Relaxed structures from a DFT study of a free-standing 0.22 nm thick (110) film of W (Im-3m); 1 atomic layer

They can include metastable forms, forms that only their symmetry keeps from distorting, and reference structures, such as a clean host or a free molecule. Many lattices were held, and may come from another functional.

A film (1 W atom), relaxed in PBEsol:
1
Lattice="2.7477 0 0 -0.9159 2.5906 0 0 0 15" pbc="T T F"
W 0 0 7.5

A film (1 W atom), relaxed in r2SCAN:
1
Lattice="2.7477 0 0 -0.9159 2.5906 0 0 0 15" pbc="T T F"
W 0 0 7.5
